Relaxed structures from a DFT study of one Li atom on free-standing monolayer 1T-PtSe2 with two Se vacancies, one in each face and as close as they can be

They can include metastable forms and reference structures, such as a clean host or a free molecule. Learned potentials proposed many of the starting structures, and made any amorphous part.

A slab (LiPt16Se30, net moment 1 μB), relaxed in r2SCAN+rVV10:
47
Lattice="14.737 0 0 -7.3685 12.7626 0 0 0 17" pbc="T T F"
Se 0.891 2.594 6.873
Se 11.958 2.635 6.918
Se -0.925 5.835 6.878
Se 2.778 5.847 6.92
Se -2.78 9.047 6.878
Se 8.259 9.042 6.917
Se 0.939 9.053 6.883
Se -4.678 12.24 6.872
Se -0.918 12.248 6.92
Se 4.62 2.67 6.953
Se 8.3 2.658 6.981
Se 10.125 5.848 6.954
Se 6.45 5.863 6.981
Se 4.657 9.106 6.951
Se 2.844 12.246 6.951
Pt -0.822 1.513 8.241
Pt 2.701 1.562 8.172
Pt -2.746 4.759 8.237
Pt 0.912 4.756 8.192
Pt -4.622 8.009 8.237
Pt -0.92 7.979 8.19
Pt 2.783 7.998 8.224
Pt -2.795 11.178 8.192
Pt 0.947 11.178 8.224
Pt -6.471 11.297 8.24
Pt 6.427 1.593 8.283
Pt 10.177 1.593 8.296
Pt 4.591 4.773 8.283
Pt 8.294 4.791 8.296
Pt 6.466 8.021 8.296
Pt 4.65 11.196 8.319
Se -0.886 3.694 9.533
Se -2.748 6.924 9.537
Se 0.91 6.914 9.527
Se -0.928 10.097 9.527
Se -4.614 10.152 9.532
Se 4.521 0.512 9.553
Se 8.3 0.523 9.584
Se 12.093 0.533 9.583
Se 2.702 3.663 9.553
Se 6.44 3.721 9.621
Se 10.158 3.728 9.607
Se 4.601 6.93 9.584
Se 8.305 6.937 9.607
Se 2.734 10.089 9.566
Se 6.506 10.21 9.583
Li 0.671 0.389 10.128

A slab (LiPt16Se30, net moment 1 μB), relaxed in r2SCAN+rVV10:
47
Lattice="14.737 0 0 -7.3685 12.7626 0 0 0 17" pbc="T T F"
Se 0.877 2.583 6.478
Se 11.95 2.639 6.505
Se 4.644 2.684 6.498
Se -0.935 5.835 6.477
Se 10.122 5.847 6.543
Se 2.768 5.857 6.506
Se -2.784 9.039 6.477
Se 0.926 9.046 6.484
Se 8.258 9.033 6.506
Se 4.634 9.087 6.532
Se -4.696 12.234 6.478
Se -0.915 12.235 6.506
Se 2.816 12.236 6.532
Se 8.312 2.662 6.552
Se 6.459 5.872 6.552
Pt 2.72 1.573 7.741
Pt -0.854 1.555 7.825
Pt 6.42 1.593 7.848
Pt -2.748 4.759 7.838
Pt 0.91 4.754 7.784
Pt 4.588 4.768 7.848
Pt -4.624 8.007 7.838
Pt -0.928 7.975 7.796
Pt 2.773 7.977 7.822
Pt -6.452 11.249 7.826
Pt -2.799 11.177 7.784
Pt 0.925 11.179 7.822
Pt 10.155 1.59 7.877
Pt 8.289 4.788 7.877
Pt 6.452 8.003 7.877
Pt 4.633 11.186 7.867
Se 4.526 0.526 9.123
Se 12.076 0.544 9.149
Se -0.882 3.699 9.131
Se 2.717 3.66 9.123
Se -2.757 6.919 9.136
Se 0.9 6.901 9.131
Se -0.944 10.096 9.131
Se -4.608 10.153 9.131
Se 6.506 10.189 9.15
Se 8.283 0.526 9.169
Se 6.43 3.715 9.186
Se 10.146 3.722 9.194
Se 4.595 6.914 9.169
Se 8.295 6.929 9.194
Se 2.65 10.041 9.214
Li 4.589 11.161 10.523

A slab (LiPt16Se30, net moment 1 μB), relaxed in r2SCAN+rVV10:
47
Lattice="14.737 0 0 -7.3685 12.7626 0 0 0 17" pbc="T T F"
Se 0.888 2.593 6.875
Se 11.959 2.632 6.924
Se -0.927 5.834 6.882
Se 2.778 5.846 6.924
Se -2.781 9.047 6.882
Se 8.257 9.045 6.924
Se 0.938 9.053 6.887
Se -4.681 12.239 6.875
Se -0.919 12.249 6.924
Se 4.623 2.672 6.957
Se 8.298 2.658 6.987
Se 10.124 5.848 6.96
Se 6.449 5.861 6.987
Se 4.656 9.106 6.956
Se 2.843 12.245 6.956
Pt -0.821 1.508 8.246
Pt 2.7 1.561 8.172
Pt -2.747 4.758 8.242
Pt 0.911 4.755 8.195
Pt -4.624 8.009 8.242
Pt -0.922 7.979 8.194
Pt 2.782 7.997 8.228
Pt -2.797 11.178 8.195
Pt 0.946 11.177 8.228
Pt -6.475 11.301 8.247
Pt 6.427 1.593 8.289
Pt 10.177 1.592 8.301
Pt 4.59 4.773 8.289
Pt 8.293 4.791 8.302
Pt 6.464 8.021 8.301
Pt 4.65 11.195 8.325
Se -0.886 3.693 9.537
Se -2.749 6.923 9.541
Se 0.908 6.913 9.531
Se -0.93 10.096 9.531
Se -4.615 10.152 9.537
Se 4.518 0.512 9.556
Se 8.3 0.523 9.589
Se 12.093 0.533 9.588
Se 2.7 3.661 9.556
Se 6.439 3.72 9.627
Se 10.158 3.726 9.612
Se 4.6 6.93 9.59
Se 8.304 6.937 9.612
Se 2.734 10.089 9.571
Se 6.505 10.21 9.589
Li 0.717 0.417 10.125

A slab (LiPt16Se30, net moment 1 μB), relaxed in r2SCAN+rVV10:
47
Lattice="14.737 0 0 -7.3685 12.7626 0 0 0 17" pbc="T T F"
Se 0.885 2.596 6.497
Se 4.647 2.672 6.515
Se -0.94 5.834 6.503
Se 2.75 5.828 6.519
Se -2.794 9.048 6.492
Se 0.918 9.048 6.484
Se 4.642 9.094 6.539
Se 8.256 9.066 6.529
Se -4.711 12.238 6.504
Se -0.936 12.242 6.522
Se 2.827 12.239 6.548
Se 12 2.628 6.55
Se 8.309 2.656 6.575
Se 6.479 5.832 6.562
Se 10.123 5.843 6.56
Pt -0.842 1.535 7.832
Pt 2.714 1.576 7.765
Pt 0.922 4.765 7.815
Pt -0.932 7.983 7.805
Pt 2.77 7.985 7.812
Pt 10.105 8.013 7.849
Pt -2.815 11.18 7.806
Pt 0.931 11.169 7.823
Pt 8.235 11.237 7.836
Pt 6.422 1.587 7.875
Pt 10.179 1.577 7.895
Pt -2.746 4.77 7.865
Pt 4.588 4.769 7.855
Pt 8.277 4.791 7.906
Pt 6.455 8.005 7.871
Pt 4.627 11.142 7.917
Se 4.52 0.526 9.146
Se 2.727 3.668 9.143
Se 0.908 6.929 9.143
Se -0.94 10.1 9.137
Se 8.294 0.515 9.18
Se 12.106 0.489 9.162
Se 6.421 3.716 9.208
Se 10.148 3.72 9.229
Se -0.882 3.761 9.212
Se -2.764 6.937 9.153
Se 4.593 6.918 9.166
Se 8.284 6.939 9.205
Se -4.62 10.145 9.158
Se 2.7 10.059 9.174
Se 6.485 10.163 9.178
Li 12.028 2.581 10.516

A slab (LiPt16Se30, net moment 1 μB), relaxed in r2SCAN+rVV10:
47
Lattice="14.737 0 0 -7.3685 12.7626 0 0 0 17" pbc="T T F"
Li 12.689 0.59 6.959
Se 11.599 2.865 6.994
Se 8.288 2.671 7.346
Se -0.91 5.829 7.256
Se 2.773 5.829 7.318
Se 10.106 5.908 7.334
Se -2.79 9.05 7.297
Se 0.938 9.038 7.266
Se -4.704 12.247 7.345
Se -0.929 12.248 7.32
Se 2.861 12.237 7.294
Se 0.89 2.505 7.378
Se 4.629 2.659 7.375
Se 6.459 5.881 7.363
Se 4.667 9.102 7.354
Se 8.267 9.126 7.401
Pt 2.781 1.588 8.603
Pt 10.17 1.609 8.62
Pt 0.903 4.726 8.594
Pt 11.976 4.764 8.563
Pt -0.915 7.97 8.584
Pt 2.782 7.985 8.614
Pt -2.801 11.178 8.619
Pt 0.95 11.17 8.595
Pt 6.452 1.599 8.676
Pt 4.605 4.78 8.672
Pt 8.298 4.803 8.672
Pt -4.621 8.021 8.671
Pt 6.468 8.029 8.713
Pt 4.672 11.197 8.729
Pt 8.198 11.309 8.716
Pt -0.611 1.316 8.887
Se -0.942 3.591 9.83
Se 10.164 3.72 9.944
Se -2.729 6.887 9.93
Se 0.912 6.891 9.907
Se -0.898 10.104 9.906
Se 2.732 10.087 9.947
Se 4.561 0.507 9.995
Se 8.346 0.516 9.965
Se 12.077 0.548 9.983
Se 2.727 3.681 9.965
Se 6.46 3.727 10.007
Se 4.603 6.927 9.974
Se 8.305 6.931 10.019
Se -4.64 10.187 9.969
Se 6.469 10.186 10.041

A slab (LiPt16Se30, net moment 1 μB), relaxed in r2SCAN+rVV10:
47
Lattice="14.737 0 0 -7.3685 12.7626 0 0 0 17" pbc="T T F"
Li 6.694 12.376 6.87
Se 0.869 2.56 7.417
Se 4.642 2.683 7.433
Se -0.929 5.834 7.393
Se 2.775 5.842 7.416
Se -2.782 9.044 7.393
Se 0.935 9.051 7.379
Se 4.674 9.109 7.448
Se -4.719 12.239 7.417
Se -0.924 12.248 7.415
Se 2.855 12.259 7.448
Se 11.989 2.619 7.468
Se 8.304 2.675 7.473
Se 10.124 5.848 7.464
Se 6.466 5.858 7.473
Se 8.26 9.077 7.467
Pt 2.727 1.577 8.681
Pt 0.91 4.75 8.704
Pt -0.918 7.981 8.704
Pt 2.784 7.998 8.717
Pt -2.802 11.179 8.703
Pt 0.948 11.178 8.717
Pt 13.847 1.471 8.76
Pt 6.429 1.594 8.776
Pt 10.171 1.593 8.809
Pt -2.739 4.762 8.763
Pt 4.593 4.774 8.776
Pt 8.296 4.792 8.81
Pt -4.616 8.013 8.762
Pt 6.463 8.015 8.809
Pt 4.675 11.21 8.831
Pt 8.195 11.26 8.76
Se 4.532 0.526 10.049
Se 2.719 3.666 10.049
Se -2.75 6.923 10.046
Se 0.925 6.908 10.018
Se -0.925 10.113 10.018
Se 2.754 10.101 10.048
Se 8.294 0.523 10.08
Se 12.054 0.531 10.13
Se -0.883 3.726 10.081
Se 6.437 3.719 10.117
Se 10.156 3.724 10.123
Se 4.598 6.925 10.08
Se 8.301 6.937 10.122
Se -4.585 10.139 10.08
Se 6.485 10.177 10.13
